Relaxed structures from a DFT study of gaseous Rh(acac); name: (acetylacetonato)rhodium

They can include metastable forms and fragments. An ion may have rearranged or come apart. Learned potentials proposed many of the starting structures.

The cation of Rh(acac) (5 C, 7 H, 2 O and 1 Rh atoms, charge +1, doublet), relaxed in ωB97X-D3(BJ):
15
pbc="F F F"
Rh 2.545 -1.239 -0.268
C -0.686 0.226 -2.465
C 0.153 -0.123 -1.274
O 1.279 -0.682 -1.581
C -0.284 0.145 0.03
C 0.407 -0.141 1.215
C -0.175 0.189 2.556
O 1.572 -0.7 1.28
H -1.63 0.701 -2.171
H -0.896 -0.69 -3.039
H -0.118 0.904 -3.121
H -1.258 0.621 0.133
H -0.267 -0.736 3.145
H -1.157 0.668 2.465
H 0.515 0.856 3.095

The anion of Rh(acac) (5 C, 7 H, 2 O and 1 Rh atoms, charge -1, doublet), relaxed in ωB97X-D3(BJ):
15
pbc="F F F"
Rh 2.796 -1.364 -0.295
C -0.736 0.254 -2.431
C 0.218 -0.159 -1.311
O 1.287 -0.691 -1.701
C -0.201 0.099 0.021
C 0.477 -0.179 1.238
C -0.232 0.217 2.533
O 1.601 -0.715 1.397
H -1.66 0.725 -2.062
H -0.996 -0.637 -3.024
H -0.215 0.955 -3.103
H -1.178 0.578 0.124
H -0.361 -0.682 3.157
H -1.213 0.685 2.364
H 0.412 0.915 3.092
